Relaxed structures from a DFT study of acetylacetone (enol) adsorbed on Ru(0001), with a full layer of H in fcc hollows

They can include metastable forms and reference structures, such as a clean host or a free molecule. Learned potentials proposed many of the starting structures, and made any amorphous part.

A slab (C5H24O2Ru64), relaxed in r2SCAN+rVV10 with the first 32 atoms held:
95
Lattice="10.788 0 0 -5.394 9.3427 0 0 0 28" pbc="T T F"
Ru 0 1.557 5
Ru 2.697 1.557 5
Ru 5.394 1.557 5
Ru 8.091 1.557 5
Ru -1.349 3.893 5
Ru 1.349 3.893 5
Ru 4.045 3.893 5
Ru 6.743 3.893 5
Ru -2.697 6.229 5
Ru 0 6.229 5
Ru 2.697 6.229 5
Ru 5.394 6.229 5
Ru -4.045 8.564 5
Ru -1.349 8.564 5
Ru 1.349 8.564 5
Ru 4.045 8.564 5
Ru 1.349 0.779 7.126
Ru 4.045 0.779 7.126
Ru 6.743 0.779 7.126
Ru 9.44 0.779 7.126
Ru 0 3.114 7.126
Ru 2.697 3.114 7.126
Ru 5.394 3.114 7.126
Ru 8.091 3.114 7.126
Ru -1.349 5.45 7.126
Ru 1.349 5.45 7.126
Ru 4.045 5.45 7.126
Ru 6.743 5.45 7.126
Ru -2.697 7.786 7.126
Ru 0 7.786 7.126
Ru 2.697 7.786 7.126
Ru 5.394 7.786 7.126
Ru 0.005 1.554 9.232
Ru 2.701 1.555 9.231
Ru 5.4 1.554 9.229
Ru 8.097 1.554 9.231
Ru -1.343 3.89 9.232
Ru 1.353 3.89 9.231
Ru 4.05 3.89 9.232
Ru 6.748 3.89 9.23
Ru -2.692 6.227 9.236
Ru 0.005 6.226 9.234
Ru 2.702 6.227 9.232
Ru 5.399 6.226 9.231
Ru -4.041 8.562 9.232
Ru -1.344 8.561 9.236
Ru 1.354 8.561 9.233
Ru 4.051 8.562 9.231
Ru 1.357 0.775 11.338
Ru 4.053 0.775 11.334
Ru 6.752 0.775 11.336
Ru 9.446 0.775 11.338
Ru 0.008 3.111 11.337
Ru 2.704 3.111 11.336
Ru 5.403 3.11 11.336
Ru 8.099 3.109 11.337
Ru -1.339 5.446 11.338
Ru 1.354 5.448 11.338
Ru 4.052 5.447 11.336
Ru 6.75 5.445 11.335
Ru -2.688 7.781 11.343
Ru 0.01 7.78 11.337
Ru 2.704 7.781 11.338
Ru 5.401 7.782 11.338
H 2.708 0.01 12.369
H 5.406 0.006 12.358
H -1.34 2.334 12.375
H 1.36 2.328 12.375
H 4.059 2.338 12.367
H 6.751 2.331 12.375
H -2.691 4.661 12.364
H 0.018 4.664 12.375
H 2.707 4.666 12.373
H 5.398 4.66 12.368
H -1.341 6.998 12.359
H 1.37 6.993 12.374
H 4.059 7.001 12.375
H 6.741 6.997 12.368
H -5.38 9.335 12.376
H 2.701 9.337 12.376
H 6.789 5.108 14.435
H 3.633 1.155 14.69
H 5.406 0.928 14.76
O -1.535 5.738 14.938
H -0.73 6.374 14.862
O -0.095 7.752 14.856
C -1.109 8.471 15.019
C -2.572 6.534 15.081
C -2.417 7.902 15.101
C 4.448 0.612 15.169
C 6.913 5.842 15.235
H 6.081 6.543 15.219
H -3.284 8.537 15.218
H 4.426 0.86 16.235
H 6.906 5.29 16.179

A slab (C5H24O2Ru64), relaxed in r2SCAN+rVV10 with the first 32 atoms held:
95
Lattice="10.788 0 0 -5.394 9.3427 0 0 0 28" pbc="T T F"
Ru 0 1.557 5
Ru 2.697 1.557 5
Ru 5.394 1.557 5
Ru 8.091 1.557 5
Ru -1.349 3.893 5
Ru 1.349 3.893 5
Ru 4.045 3.893 5
Ru 6.743 3.893 5
Ru -2.697 6.229 5
Ru 0 6.229 5
Ru 2.697 6.229 5
Ru 5.394 6.229 5
Ru -4.045 8.564 5
Ru -1.349 8.564 5
Ru 1.349 8.564 5
Ru 4.045 8.564 5
Ru 1.349 0.779 7.126
Ru 4.045 0.779 7.126
Ru 6.743 0.779 7.126
Ru 9.44 0.779 7.126
Ru 0 3.114 7.126
Ru 2.697 3.114 7.126
Ru 5.394 3.114 7.126
Ru 8.091 3.114 7.126
Ru -1.349 5.45 7.126
Ru 1.349 5.45 7.126
Ru 4.045 5.45 7.126
Ru 6.743 5.45 7.126
Ru -2.697 7.786 7.126
Ru 0 7.786 7.126
Ru 2.697 7.786 7.126
Ru 5.394 7.786 7.126
Ru 0.004 1.554 9.236
Ru 2.702 1.554 9.234
Ru 5.399 1.555 9.232
Ru 8.096 1.555 9.232
Ru -1.344 3.89 9.231
Ru 1.354 3.89 9.23
Ru 4.051 3.889 9.231
Ru 6.747 3.89 9.232
Ru -2.693 6.226 9.231
Ru 0.005 6.226 9.232
Ru 2.703 6.225 9.229
Ru 5.399 6.226 9.232
Ru -4.04 8.562 9.234
Ru -1.344 8.562 9.232
Ru 1.353 8.562 9.231
Ru 4.051 8.562 9.236
Ru 1.358 0.773 11.338
Ru 4.052 0.774 11.338
Ru 6.75 0.774 11.338
Ru 9.448 0.773 11.343
Ru 0.008 3.11 11.334
Ru 2.705 3.11 11.337
Ru 5.4 3.11 11.337
Ru 8.098 3.11 11.338
Ru -1.342 5.446 11.336
Ru 1.357 5.445 11.336
Ru 4.054 5.444 11.336
Ru 6.75 5.446 11.337
Ru -2.691 7.783 11.339
Ru 0.007 7.782 11.336
Ru 2.704 7.781 11.334
Ru 5.404 7.781 11.337
H -1.339 2.343 12.367
H 1.36 2.342 12.362
H 4.05 2.329 12.375
H 6.757 2.328 12.376
H -2.686 4.663 12.375
H 0.013 4.674 12.367
H 2.706 4.668 12.375
H 5.402 4.67 12.375
H -4.027 6.999 12.374
H -1.338 7.001 12.373
H 1.352 6.996 12.368
H 4.053 6.996 12.36
H -5.387 9.333 12.359
H -2.677 9.329 12.375
H 0.013 9.337 12.375
H 2.693 9.329 12.369
H 2.886 7.183 14.446
H -0.779 3.422 14.726
H 1.01 3.351 14.723
O 1.141 0.83 14.858
O 5.279 8.042 14.938
H -4.763 8.75 14.864
C 0.066 1.459 15.015
C 9.601 0.776 15.093
C 4.175 8.742 15.078
H 8.681 1.332 15.206
C 0.1 2.95 15.167
C 2.939 7.937 15.236
H 2.048 8.559 15.207
H 0.103 3.191 16.235
H 2.977 7.4 16.187

A slab (C5H24O2Ru64), relaxed in r2SCAN+rVV10 with the first 32 atoms held:
95
Lattice="10.788 0 0 -5.394 9.3427 0 0 0 28" pbc="T T F"
Ru 0 1.557 5
Ru 2.697 1.557 5
Ru 5.394 1.557 5
Ru 8.091 1.557 5
Ru -1.349 3.893 5
Ru 1.349 3.893 5
Ru 4.045 3.893 5
Ru 6.743 3.893 5
Ru -2.697 6.229 5
Ru 0 6.229 5
Ru 2.697 6.229 5
Ru 5.394 6.229 5
Ru -4.045 8.564 5
Ru -1.349 8.564 5
Ru 1.349 8.564 5
Ru 4.045 8.564 5
Ru 1.349 0.779 7.126
Ru 4.045 0.779 7.126
Ru 6.743 0.779 7.126
Ru 9.44 0.779 7.126
Ru 0 3.114 7.126
Ru 2.697 3.114 7.126
Ru 5.394 3.114 7.126
Ru 8.091 3.114 7.126
Ru -1.349 5.45 7.126
Ru 1.349 5.45 7.126
Ru 4.045 5.45 7.126
Ru 6.743 5.45 7.126
Ru -2.697 7.786 7.126
Ru 0 7.786 7.126
Ru 2.697 7.786 7.126
Ru 5.394 7.786 7.126
Ru 0.006 1.554 9.231
Ru 2.701 1.554 9.232
Ru 5.398 1.554 9.231
Ru 8.097 1.554 9.23
Ru -1.343 3.889 9.229
Ru 1.354 3.89 9.232
Ru 4.05 3.89 9.231
Ru 6.747 3.89 9.232
Ru -2.692 6.226 9.231
Ru 0.005 6.226 9.235
Ru 2.702 6.226 9.234
Ru 5.399 6.226 9.232
Ru -4.041 8.562 9.232
Ru -1.344 8.562 9.232
Ru 1.353 8.561 9.236
Ru 4.05 8.561 9.233
Ru 1.355 0.774 11.338
Ru 4.053 0.774 11.338
Ru 6.75 0.774 11.335
Ru 9.448 0.774 11.337
Ru 0.008 3.109 11.336
Ru 2.704 3.111 11.338
Ru 5.401 3.11 11.337
Ru 8.099 3.109 11.336
Ru -1.342 5.445 11.335
Ru 1.358 5.445 11.337
Ru 4.051 5.447 11.338
Ru 6.749 5.447 11.336
Ru -2.69 7.781 11.338
Ru 0.009 7.78 11.343
Ru 2.706 7.78 11.338
Ru 5.401 7.781 11.338
H 5.404 0.008 12.368
H 8.103 0.006 12.361
H -1.34 2.331 12.375
H 1.357 2.334 12.375
H 4.057 2.328 12.375
H 6.756 2.338 12.368
H 0.007 4.66 12.362
H 2.716 4.664 12.374
H 5.404 4.665 12.373
H 8.094 4.66 12.367
H -4.033 7.001 12.375
H -1.352 6.994 12.369
H 1.356 6.997 12.359
H 4.067 6.993 12.374
H -5.389 9.336 12.376
H -2.683 9.335 12.376
H -1.253 4.944 14.437
H 6.142 1.09 14.703
H 7.923 0.934 14.753
O 1.179 5.685 14.935
H 1.957 6.356 14.861
O 2.531 7.756 14.858
C 1.487 8.432 15.019
C 0.109 6.435 15.078
C 0.204 7.808 15.097
C 6.984 0.578 15.172
C -1.162 5.687 15.233
H -2.025 6.35 15.213
H -0.689 8.405 15.214
H 6.965 0.821 16.239
H -1.147 5.14 16.18

A slab (C5H24O2Ru64), relaxed in r2SCAN+rVV10 with the first 32 atoms held:
95
Lattice="10.788 0 0 -5.394 9.3427 0 0 0 28" pbc="T T F"
Ru 0 1.557 5
Ru 2.697 1.557 5
Ru 5.394 1.557 5
Ru 8.091 1.557 5
Ru -1.349 3.893 5
Ru 1.349 3.893 5
Ru 4.045 3.893 5
Ru 6.743 3.893 5
Ru -2.697 6.229 5
Ru 0 6.229 5
Ru 2.697 6.229 5
Ru 5.394 6.229 5
Ru -4.045 8.564 5
Ru -1.349 8.564 5
Ru 1.349 8.564 5
Ru 4.045 8.564 5
Ru 1.349 0.779 7.126
Ru 4.045 0.779 7.126
Ru 6.743 0.779 7.126
Ru 9.44 0.779 7.126
Ru 0 3.114 7.126
Ru 2.697 3.114 7.126
Ru 5.394 3.114 7.126
Ru 8.091 3.114 7.126
Ru -1.349 5.45 7.126
Ru 1.349 5.45 7.126
Ru 4.045 5.45 7.126
Ru 6.743 5.45 7.126
Ru -2.697 7.786 7.126
Ru 0 7.786 7.126
Ru 2.697 7.786 7.126
Ru 5.394 7.786 7.126
Ru 0.006 1.554 9.233
Ru 2.702 1.555 9.233
Ru 5.399 1.554 9.232
Ru 8.095 1.555 9.23
Ru -1.344 3.89 9.23
Ru 1.354 3.89 9.232
Ru 4.051 3.89 9.231
Ru 6.747 3.89 9.23
Ru -2.692 6.226 9.232
Ru 0.005 6.226 9.232
Ru 2.702 6.226 9.232
Ru 5.399 6.226 9.233
Ru -4.041 8.562 9.237
Ru -1.344 8.562 9.233
Ru 1.354 8.562 9.232
Ru 4.05 8.561 9.232
Ru 1.357 0.776 11.337
Ru 4.053 0.774 11.337
Ru 6.75 0.775 11.337
Ru 9.447 0.774 11.334
Ru 0.011 3.11 11.337
Ru 2.704 3.109 11.338
Ru 5.401 3.109 11.337
Ru 8.097 3.11 11.336
Ru -1.34 5.447 11.337
Ru 1.356 5.445 11.337
Ru 4.052 5.446 11.339
Ru 6.75 5.445 11.334
Ru -2.687 7.783 11.338
Ru 0.006 7.781 11.337
Ru 2.705 7.781 11.338
Ru 5.401 7.781 11.341
H 0.001 0.001 12.359
H -1.34 2.334 12.362
H 1.357 2.343 12.374
H 4.054 2.328 12.375
H 6.754 2.331 12.376
H -2.683 4.664 12.37
H 0.01 4.664 12.374
H 2.71 4.668 12.374
H 5.398 4.665 12.368
H -4.035 6.997 12.357
H -1.33 6.996 12.375
H 1.36 7.003 12.372
H 4.045 6.992 12.376
H -2.677 9.337 12.367
H 0.01 9.337 12.374
H 2.707 9.334 12.374
H 6.883 5.331 14.451
H 9.241 0.956 14.713
H -0.321 2.257 14.784
O 1.65 0.694 14.901
H -3.001 8.713 14.903
O -2.96 7.687 14.971
C 0.473 0.295 15.064
C -4.213 7.316 15.122
C -0.632 1.3 15.199
C 5.561 8.245 15.154
H 5.317 5.591 15.26
C 6.372 5.853 15.265
H 4.538 7.918 15.274
H 6.828 5.513 16.198
H 9.933 1.437 16.262

A slab (C5H24O2Ru64), relaxed in rev-vdW-DF2 with the first 32 atoms held:
95
Lattice="10.8452 0 0 -5.4226 9.3922 0 0 0 28.1484" pbc="T T F"
Ru 0 1.565 5.027
Ru 2.711 1.565 5.027
Ru 5.423 1.565 5.027
Ru 8.134 1.565 5.027
Ru -1.356 3.914 5.027
Ru 1.356 3.914 5.027
Ru 4.066 3.914 5.027
Ru 6.779 3.914 5.027
Ru -2.711 6.262 5.027
Ru 0 6.262 5.027
Ru 2.711 6.262 5.027
Ru 5.423 6.262 5.027
Ru -4.066 8.609 5.027
Ru -1.356 8.609 5.027
Ru 1.356 8.609 5.027
Ru 4.066 8.609 5.027
Ru 1.356 0.783 7.164
Ru 4.066 0.783 7.164
Ru 6.779 0.783 7.164
Ru 9.49 0.783 7.164
Ru 0 3.131 7.164
Ru 2.711 3.131 7.164
Ru 5.423 3.131 7.164
Ru 8.134 3.131 7.164
Ru -1.356 5.479 7.164
Ru 1.356 5.479 7.164
Ru 4.066 5.479 7.164
Ru 6.779 5.479 7.164
Ru -2.711 7.827 7.164
Ru 0 7.827 7.164
Ru 2.711 7.827 7.164
Ru 5.423 7.827 7.164
Ru 0.006 1.562 9.28
Ru 2.716 1.563 9.281
Ru 5.427 1.563 9.279
Ru 8.14 1.563 9.278
Ru -1.35 3.91 9.279
Ru 1.361 3.911 9.281
Ru 4.072 3.911 9.28
Ru 6.783 3.911 9.28
Ru -2.707 6.259 9.28
Ru 0.005 6.26 9.283
Ru 2.716 6.259 9.282
Ru 5.428 6.259 9.28
Ru -4.062 8.607 9.28
Ru -1.351 8.607 9.281
Ru 1.361 8.607 9.282
Ru 4.072 8.607 9.281
Ru 1.362 0.779 11.397
Ru 4.075 0.78 11.397
Ru 6.785 0.779 11.392
Ru 9.498 0.779 11.395
Ru 0.007 3.127 11.396
Ru 2.718 3.128 11.397
Ru 5.429 3.128 11.396
Ru 8.142 3.127 11.394
Ru -1.348 5.474 11.393
Ru 1.364 5.475 11.396
Ru 4.073 5.477 11.397
Ru 6.785 5.476 11.395
Ru -2.705 7.824 11.396
Ru 0.009 7.823 11.4
Ru 2.72 7.822 11.395
Ru 5.429 7.823 11.397
H 5.433 0.006 12.439
H 8.144 0.003 12.428
H -1.348 2.343 12.442
H 1.364 2.346 12.442
H 4.077 2.342 12.443
H 6.79 2.348 12.435
H -2.705 4.688 12.437
H 0.006 4.688 12.435
H 2.726 4.691 12.443
H 5.432 4.691 12.441
H -4.055 7.039 12.443
H -1.353 7.037 12.435
H 1.364 7.038 12.432
H 4.083 7.035 12.442
H -5.418 9.387 12.443
H -2.698 9.385 12.443
H -1.337 5.271 14.56
H 6.568 1.194 14.775
H 8.335 0.889 14.95
H 2.005 6.419 15.038
O 2.686 7.766 15.034
O 1.164 5.802 15.103
C 0.15 6.641 15.234
C 1.691 8.531 15.181
C 7.336 0.621 15.316
C 0.359 8.008 15.253
C -1.186 5.997 15.373
H -1.995 6.737 15.356
H -0.49 8.682 15.36
H -1.227 5.435 16.32
H 7.264 0.9 16.381

A slab (C5H24O2Ru64), relaxed in vdW-DF2 with the first 32 atoms held:
95
Lattice="11.1785 0 0 -5.5893 9.6809 0 0 0 29.0136" pbc="T T F"
Ru 0 1.613 5.181
Ru 2.795 1.613 5.181
Ru 5.589 1.613 5.181
Ru 8.384 1.613 5.181
Ru -1.398 4.034 5.181
Ru 1.398 4.034 5.181
Ru 4.191 4.034 5.181
Ru 6.987 4.034 5.181
Ru -2.795 6.455 5.181
Ru 0 6.455 5.181
Ru 2.795 6.455 5.181
Ru 5.589 6.455 5.181
Ru -4.191 8.874 5.181
Ru -1.398 8.874 5.181
Ru 1.398 8.874 5.181
Ru 4.191 8.874 5.181
Ru 1.398 0.807 7.384
Ru 4.191 0.807 7.384
Ru 6.987 0.807 7.384
Ru 9.782 0.807 7.384
Ru 0 3.227 7.384
Ru 2.795 3.227 7.384
Ru 5.589 3.227 7.384
Ru 8.384 3.227 7.384
Ru -1.398 5.647 7.384
Ru 1.398 5.647 7.384
Ru 4.191 5.647 7.384
Ru 6.987 5.647 7.384
Ru -2.795 8.068 7.384
Ru 0 8.068 7.384
Ru 2.795 8.068 7.384
Ru 5.589 8.068 7.384
Ru 0.007 1.61 9.565
Ru 2.8 1.611 9.567
Ru 5.594 1.611 9.565
Ru 8.39 1.611 9.564
Ru -1.391 4.03 9.565
Ru 1.403 4.03 9.566
Ru 4.197 4.03 9.566
Ru 6.992 4.031 9.566
Ru -2.789 6.452 9.565
Ru 0.006 6.452 9.567
Ru 2.801 6.451 9.567
Ru 5.595 6.451 9.566
Ru -4.186 8.872 9.566
Ru -1.392 8.872 9.565
Ru 1.403 8.871 9.567
Ru 4.198 8.871 9.566
Ru 1.403 0.803 11.748
Ru 4.2 0.803 11.748
Ru 6.993 0.804 11.743
Ru 9.79 0.803 11.746
Ru 0.007 3.223 11.747
Ru 2.801 3.225 11.748
Ru 5.596 3.224 11.747
Ru 8.391 3.223 11.746
Ru -1.391 5.643 11.744
Ru 1.406 5.643 11.745
Ru 4.197 5.645 11.748
Ru 6.993 5.644 11.747
Ru -2.788 8.064 11.748
Ru 0.008 8.064 11.749
Ru 2.804 8.063 11.744
Ru 5.595 8.063 11.748
H 5.598 0.002 12.769
H 8.39 0.006 12.757
H -1.392 2.416 12.771
H 1.403 2.42 12.771
H 4.199 2.415 12.771
H 6.995 2.419 12.768
H -2.788 4.835 12.769
H 0.001 4.835 12.762
H 2.806 4.838 12.771
H 5.596 4.837 12.769
H -4.183 7.257 12.771
H -1.394 7.255 12.766
H 1.399 7.256 12.756
H 4.205 7.251 12.769
H -5.587 9.677 12.772
H -2.786 9.676 12.771
H -1.263 5.492 15.029
H 6.83 1.056 15.228
H 8.584 0.822 15.474
O 1.289 5.896 15.546
H 2.132 6.44 15.462
O 2.85 7.976 15.458
C 0.289 6.776 15.74
C 1.838 8.698 15.665
C 7.59 0.523 15.805
C 0.511 8.133 15.791
C -1.057 6.13 15.893
H -0.332 8.793 15.946
H -1.847 6.874 15.984
H -1.06 5.487 16.777
H 7.463 0.806 16.854
